Relaxed structures: Pm-3m MgAg(100) on Fm-3m TaN(100)

8 cells of MgAg(100) on 9 of TaN(100), with [01-1] along [011]; the film is strained by +0.2% and +0.2% in the plane and −0.1% along its normal. The learned potential PET-MAD placed the film on the substrate, for up to three pairs of terminations. DFT then relaxed up to 6 Å on each side of the interface, with the rest of the substrate held and the rest of the film rigid, and the same atoms of each slab alone.

The interface (32 Ag, 32 Mg, 54 N and 54 Ta atoms), relaxed in r2SCAN+rVV10:
172
Lattice="9.3095 0 0 0 9.3095 0 0 0 38.4" pbc="T T F"
N 2.826 3.003 6.617
N 5.929 3.003 6.617
N 9.032 3.003 6.617
N 2.826 6.106 6.617
N 5.929 6.106 6.617
N 9.032 6.106 6.617
N 2.826 9.209 6.617
N 5.929 9.209 6.617
N 9.032 9.209 6.617
Ta 1.272 1.448 6.978
Ta 4.376 1.448 6.978
Ta 7.479 1.448 6.978
Ta 1.272 4.551 6.978
Ta 4.376 4.551 6.978
Ta 7.479 4.551 6.978
Ta 1.272 7.654 6.978
Ta 4.376 7.654 6.978
Ta 7.479 7.654 6.978
Ta 2.865 3.025 8.903
Ta 5.969 3.025 8.903
Ta 9.072 3.025 8.903
Ta 2.865 6.128 8.903
Ta 5.969 6.128 8.903
Ta 9.072 6.128 8.903
Ta 2.865 9.231 8.903
Ta 5.969 9.231 8.903
Ta 9.072 9.231 8.903
N 1.314 1.476 9.155
N 4.418 1.476 9.155
N 7.521 1.476 9.155
N 1.314 4.58 9.155
N 4.418 4.58 9.155
N 7.521 4.58 9.155
N 1.314 7.683 9.155
N 4.418 7.683 9.155
N 7.521 7.683 9.155
N 2.802 3.011 11.158
N 5.905 3.011 11.158
N 9.009 3.011 11.158
N 2.802 6.114 11.158
N 5.905 6.114 11.158
N 9.009 6.114 11.158
N 2.802 9.217 11.158
N 5.905 9.217 11.158
N 9.009 9.217 11.158
Ta 1.259 1.462 11.37
Ta 4.362 1.462 11.37
Ta 7.465 1.462 11.37
Ta 1.259 4.565 11.37
Ta 4.362 4.565 11.37
Ta 7.465 4.565 11.37
Ta 1.259 7.668 11.37
Ta 4.362 7.668 11.37
Ta 7.465 7.668 11.37
Ta 3.081 0.171 13.339
Ta 6.177 0.173 13.32
Ta 9.306 0.166 13.334
Ta 3.075 3.284 13.348
Ta 6.186 3.287 13.331
Ta 9.301 3.267 13.343
Ta 3.086 6.375 13.34
Ta 6.181 6.378 13.339
Ta 9.304 6.365 13.343
N 4.625 1.729 13.596
N 7.727 1.711 13.63
N 7.737 4.82 13.636
N 4.624 7.922 13.648
N 7.747 7.92 13.573
N 1.528 1.718 13.663
N 1.523 4.814 13.694
N 4.623 4.821 13.671
N 1.532 7.916 13.669
N 6.119 0.051 15.539
N 9.212 0.084 15.619
N 3.042 0.156 15.648
N 6.098 3.206 15.617
N 9.199 3.218 15.63
N 3.045 6.346 15.625
N 6.167 6.309 15.627
N 3.064 3.186 15.693
N 9.214 6.362 15.681
Ta 4.627 1.596 15.801
Ta 7.624 1.623 15.832
Ta 7.632 7.877 15.775
Ta 1.441 1.678 15.886
Ta 7.693 4.746 15.858
Ta 1.484 4.788 15.902
Ta 4.597 4.789 15.886
Ta 1.504 7.898 15.887
Ta 4.579 7.865 15.868
Ta 6.213 0.27 17.765
Ta 9.297 0.292 17.811
Ta 6.308 3.348 17.808
Ta 5.989 6.402 17.849
N 7.73 7.889 17.847
N 4.591 1.741 17.914
Ta 0.076 3.23 17.851
Ta 3.071 3.357 17.868
Ta 0.081 6.252 17.877
Ta 3.029 6.282 17.906
Ta 2.997 9.296 17.858
N 7.752 1.776 18.12
N 7.756 4.89 18.088
N 1.649 1.713 18.187
N 1.423 7.888 18.218
N 4.605 7.956 18.156
N 4.642 4.766 18.257
N 1.519 4.761 18.426
Mg 7.606 1.658 20.299
Mg 5.037 8.379 20.332
Mg 2.727 1.605 20.415
Mg 5.035 4.064 20.437
Mg 7.558 6.156 20.442
Mg 0.689 8.322 20.41
Mg 0.689 4.085 20.608
Mg 2.865 6.212 20.884
Ag 5.229 1.539 21.94
Ag 0.479 1.531 22.031
Ag 7.482 3.861 22.044
Ag 7.495 8.618 21.956
Ag 2.876 8.667 22.099
Ag 2.912 3.793 22.181
Ag 5.297 6.243 22.151
Ag 0.453 6.263 22.209
Mg 7.507 1.566 23.718
Mg 0.521 3.874 23.736
Mg 5.215 3.877 23.733
Mg 0.523 8.583 23.727
Mg 5.204 8.575 23.707
Mg 2.867 1.557 23.759
Mg 2.874 6.236 23.795
Mg 7.513 6.236 23.763
Ag 0.538 1.572 25.356
Ag 5.192 1.572 25.356
Ag 2.865 3.899 25.356
Ag 7.52 3.899 25.356
Ag 0.538 6.226 25.356
Ag 5.192 6.226 25.356
Ag 2.865 8.554 25.356
Ag 7.52 8.554 25.356
Mg 2.865 1.572 26.997
Mg 7.52 1.572 26.997
Mg 0.538 3.899 26.997
Mg 5.192 3.899 26.997
Mg 2.865 6.226 26.997
Mg 7.52 6.226 26.997
Mg 0.538 8.554 26.997
Mg 5.192 8.554 26.997
Ag 0.536 1.572 28.608
Ag 5.191 1.572 28.608
Ag 2.863 3.899 28.608
Ag 7.518 3.899 28.608
Ag 0.536 6.227 28.608
Ag 5.191 6.227 28.608
Ag 2.863 8.554 28.608
Ag 7.518 8.554 28.608
Mg 2.863 1.569 30.269
Mg 7.517 1.569 30.269
Mg 0.535 3.897 30.269
Mg 5.19 3.897 30.269
Mg 2.863 6.224 30.269
Mg 7.517 6.224 30.269
Mg 0.535 8.552 30.269
Mg 5.19 8.552 30.269
Ag 0.535 1.57 31.808
Ag 5.189 1.57 31.808
Ag 2.862 3.897 31.808
Ag 7.517 3.897 31.808
Ag 0.535 6.225 31.808
Ag 5.189 6.225 31.808
Ag 2.862 8.552 31.808
Ag 7.517 8.552 31.808

The strained slab of Pm-3m MgAg(100) alone (32 Ag and 32 Mg atoms), relaxed in r2SCAN+rVV10:
64
Lattice="9.3095 0 0 0 9.3095 0 0 0 25.6" pbc="T T F"
Mg 2.88 1.485 7.17
Mg 7.529 1.485 7.166
Mg 0.551 3.812 7.168
Mg 5.205 3.817 7.17
Mg 2.878 6.138 7.167
Mg 7.527 6.14 7.166
Mg 0.552 8.469 7.164
Mg 5.206 8.473 7.168
Ag 0.549 1.484 8.709
Ag 5.206 1.492 8.714
Ag 2.879 3.812 8.713
Ag 7.536 3.811 8.708
Ag 0.549 6.143 8.706
Ag 5.204 6.149 8.713
Ag 2.879 8.465 8.709
Ag 7.539 8.468 8.71
Mg 2.879 1.486 10.383
Mg 7.535 1.485 10.383
Mg 0.553 3.815 10.383
Mg 5.21 3.815 10.382
Mg 2.879 6.14 10.382
Mg 7.537 6.138 10.383
Mg 0.554 8.467 10.383
Mg 5.209 8.471 10.382
Ag 0.553 1.486 11.983
Ag 5.207 1.486 11.983
Ag 2.88 3.814 11.983
Ag 7.535 3.814 11.983
Ag 0.553 6.141 11.983
Ag 5.207 6.141 11.983
Ag 2.88 8.469 11.983
Ag 7.535 8.469 11.983
Mg 2.88 1.486 13.625
Mg 7.535 1.486 13.625
Mg 0.553 3.814 13.625
Mg 5.207 3.814 13.625
Mg 2.88 6.141 13.625
Mg 7.535 6.141 13.625
Mg 0.553 8.469 13.625
Mg 5.207 8.469 13.625
Ag 0.551 1.487 15.236
Ag 5.206 1.487 15.236
Ag 2.878 3.814 15.236
Ag 7.533 3.814 15.236
Ag 0.551 6.142 15.236
Ag 5.206 6.142 15.236
Ag 2.878 8.469 15.236
Ag 7.533 8.469 15.236
Mg 2.878 1.484 16.897
Mg 7.532 1.484 16.897
Mg 0.55 3.812 16.897
Mg 5.205 3.812 16.897
Mg 2.878 6.139 16.897
Mg 7.532 6.139 16.897
Mg 0.55 8.466 16.897
Mg 5.205 8.466 16.897
Ag 0.55 1.485 18.436
Ag 5.204 1.485 18.436
Ag 2.877 3.812 18.436
Ag 7.532 3.812 18.436
Ag 0.55 6.14 18.436
Ag 5.204 6.14 18.436
Ag 2.877 8.467 18.436
Ag 7.532 8.467 18.436

The interface (32 Ag, 32 Mg, 54 N and 54 Ta atoms), relaxed in r2SCAN+rVV10:
172
Lattice="9.3095 0 0 0 9.3095 0 0 0 38.4" pbc="T T F"
N 2.826 3.003 6.642
N 5.929 3.003 6.642
N 9.032 3.003 6.642
N 2.826 6.106 6.642
N 5.929 6.106 6.642
N 9.032 6.106 6.642
N 2.826 9.209 6.642
N 5.929 9.209 6.642
N 9.032 9.209 6.642
Ta 1.272 1.448 7.003
Ta 4.376 1.448 7.003
Ta 7.479 1.448 7.003
Ta 1.272 4.551 7.003
Ta 4.376 4.551 7.003
Ta 7.479 4.551 7.003
Ta 1.272 7.654 7.003
Ta 4.376 7.654 7.003
Ta 7.479 7.654 7.003
Ta 2.865 3.025 8.928
Ta 5.969 3.025 8.928
Ta 9.072 3.025 8.928
Ta 2.865 6.128 8.928
Ta 5.969 6.128 8.928
Ta 9.072 6.128 8.928
Ta 2.865 9.231 8.928
Ta 5.969 9.231 8.928
Ta 9.072 9.231 8.928
N 1.314 1.476 9.18
N 4.418 1.476 9.18
N 7.521 1.476 9.18
N 1.314 4.58 9.18
N 4.418 4.58 9.18
N 7.521 4.58 9.18
N 1.314 7.683 9.18
N 4.418 7.683 9.18
N 7.521 7.683 9.18
N 2.802 3.011 11.183
N 5.905 3.011 11.183
N 9.009 3.011 11.183
N 2.802 6.114 11.183
N 5.905 6.114 11.183
N 9.009 6.114 11.183
N 2.802 9.217 11.183
N 5.905 9.217 11.183
N 9.009 9.217 11.183
Ta 1.259 1.462 11.395
Ta 4.362 1.462 11.395
Ta 7.465 1.462 11.395
Ta 1.259 4.565 11.395
Ta 4.362 4.565 11.395
Ta 7.465 4.565 11.395
Ta 1.259 7.668 11.395
Ta 4.362 7.668 11.395
Ta 7.465 7.668 11.395
Ta 3.092 0.17 13.359
Ta 6.189 0.173 13.359
Ta 9.289 0.175 13.363
Ta 3.09 3.283 13.362
Ta 6.177 3.295 13.365
Ta 9.278 3.289 13.352
Ta 3.084 6.379 13.365
Ta 6.189 6.384 13.367
Ta 9.278 6.401 13.364
N 1.527 1.728 13.616
N 7.722 1.73 13.635
N 1.513 4.833 13.645
N 4.632 1.719 13.663
N 4.625 4.832 13.7
N 7.728 4.831 13.668
N 1.528 7.925 13.666
N 4.631 7.918 13.669
N 7.721 7.929 13.694
N 9.219 0.102 15.622
N 2.987 0.152 15.63
N 9.229 3.147 15.614
N 2.993 3.215 15.641
N 6.115 0.149 15.662
N 6.139 3.214 15.676
N 2.988 6.331 15.693
N 6.138 6.33 15.717
N 9.23 6.306 15.685
Ta 1.444 1.642 15.85
Ta 7.683 1.633 15.867
Ta 4.547 1.693 15.891
Ta 1.431 4.707 15.871
Ta 7.73 4.704 15.894
Ta 4.567 4.805 15.925
Ta 1.465 7.876 15.899
Ta 7.659 7.871 15.92
Ta 4.543 7.951 15.908
Ta 3.096 0.113 17.881
Ta 6.191 0.075 17.905
Ta 9.259 0.155 17.873
Ta 6.081 3.244 17.901
Ta 3.133 3.261 17.874
Ta 9.242 3.386 17.891
Ta 3.117 6.313 17.895
Ta 6.18 6.311 17.918
Ta 9.263 6.508 17.91
N 1.512 1.722 17.973
N 7.703 1.721 18.028
N 1.523 4.858 18.036
N 4.634 1.662 18.131
N 7.698 4.849 18.099
N 1.554 7.928 18.146
N 4.638 7.856 18.139
N 4.634 4.813 18.245
N 7.704 7.921 18.225
Ag 4.635 0.64 20.524
Ag 2.277 7.661 20.513
Ag 2.284 3 20.619
Ag 6.981 3.002 20.631
Ag 4.637 5.254 20.561
Ag 9.293 5.266 20.577
Ag 6.974 7.644 20.562
Ag 9.304 0.647 20.689
Mg 4.622 7.625 22.045
Mg 2.35 0.641 22.127
Mg 6.93 0.643 22.126
Mg 4.631 2.96 22.117
Mg 2.319 5.343 22.098
Mg 6.954 5.335 22.113
Mg 9.295 7.598 22.125
Mg 9.292 2.992 22.176
Ag 4.638 0.642 23.791
Ag 9.293 0.644 23.77
Ag 2.308 2.985 23.776
Ag 6.964 2.982 23.776
Ag 4.633 5.303 23.756
Ag 9.294 5.303 23.795
Ag 2.311 7.642 23.773
Ag 6.96 7.644 23.765
Mg 2.31 0.653 25.4
Mg 6.964 0.653 25.4
Mg 4.637 2.98 25.4
Mg 9.292 2.98 25.4
Mg 2.31 5.307 25.4
Mg 6.964 5.307 25.4
Mg 4.637 7.635 25.4
Mg 9.292 7.635 25.4
Ag 4.637 0.653 27.042
Ag 9.292 0.653 27.042
Ag 2.31 2.98 27.042
Ag 6.964 2.98 27.042
Ag 4.637 5.307 27.042
Ag 9.292 5.307 27.042
Ag 2.31 7.635 27.042
Ag 6.964 7.635 27.042
Mg 2.309 0.651 28.636
Mg 6.964 0.651 28.636
Mg 4.637 2.978 28.636
Mg 9.291 2.978 28.636
Mg 2.309 5.306 28.636
Mg 6.964 5.306 28.636
Mg 4.637 7.633 28.636
Mg 9.291 7.633 28.636
Ag 4.636 0.652 30.301
Ag 9.29 0.652 30.301
Ag 2.308 2.979 30.301
Ag 6.963 2.979 30.301
Ag 4.636 5.306 30.301
Ag 9.29 5.306 30.301
Ag 2.308 7.634 30.301
Ag 6.963 7.634 30.301
Mg 2.308 0.651 31.842
Mg 6.962 0.651 31.842
Mg 4.635 2.978 31.842
Mg 9.29 2.978 31.842
Mg 2.308 5.305 31.842
Mg 6.962 5.305 31.842
Mg 4.635 7.633 31.842
Mg 9.29 7.633 31.842

The strained slab of Pm-3m MgAg(100) alone (32 Ag and 32 Mg atoms), relaxed in r2SCAN+rVV10:
64
Lattice="9.3095 0 0 0 9.3095 0 0 0 25.6" pbc="T T F"
Ag 4.467 0.492 7.193
Ag 9.122 0.492 7.193
Ag 2.14 2.82 7.193
Ag 6.795 2.82 7.193
Ag 4.467 5.147 7.193
Ag 9.122 5.147 7.193
Ag 2.14 7.474 7.193
Ag 6.795 7.474 7.193
Mg 2.14 0.492 8.703
Mg 6.795 0.492 8.703
Mg 4.468 2.82 8.703
Mg 9.122 2.82 8.703
Mg 2.14 5.147 8.703
Mg 6.795 5.147 8.703
Mg 4.468 7.474 8.703
Mg 9.122 7.474 8.703
Ag 4.468 0.493 10.398
Ag 9.123 0.493 10.398
Ag 2.14 2.82 10.398
Ag 6.795 2.82 10.398
Ag 4.468 5.147 10.398
Ag 9.123 5.147 10.398
Ag 2.14 7.475 10.398
Ag 6.795 7.475 10.398
Mg 2.141 0.493 11.985
Mg 6.796 0.493 11.985
Mg 4.468 2.82 11.985
Mg 9.123 2.82 11.985
Mg 2.141 5.147 11.985
Mg 6.796 5.147 11.985
Mg 4.468 7.475 11.985
Mg 9.123 7.475 11.985
Ag 4.468 0.493 13.626
Ag 9.123 0.493 13.626
Ag 2.141 2.82 13.626
Ag 6.796 2.82 13.626
Ag 4.468 5.147 13.626
Ag 9.123 5.147 13.626
Ag 2.141 7.475 13.626
Ag 6.796 7.475 13.626
Mg 2.141 0.491 15.22
Mg 6.795 0.491 15.22
Mg 4.468 2.818 15.22
Mg 9.123 2.818 15.22
Mg 2.141 5.146 15.22
Mg 6.795 5.146 15.22
Mg 4.468 7.473 15.22
Mg 9.123 7.473 15.22
Ag 4.467 0.492 16.885
Ag 9.122 0.492 16.885
Ag 2.14 2.819 16.885
Ag 6.794 2.819 16.885
Ag 4.467 5.146 16.885
Ag 9.122 5.146 16.885
Ag 2.14 7.474 16.885
Ag 6.794 7.474 16.885
Mg 2.139 0.491 18.426
Mg 6.794 0.491 18.426
Mg 4.466 2.818 18.426
Mg 9.121 2.818 18.426
Mg 2.139 5.146 18.426
Mg 6.794 5.146 18.426
Mg 4.466 7.473 18.426
Mg 9.121 7.473 18.426
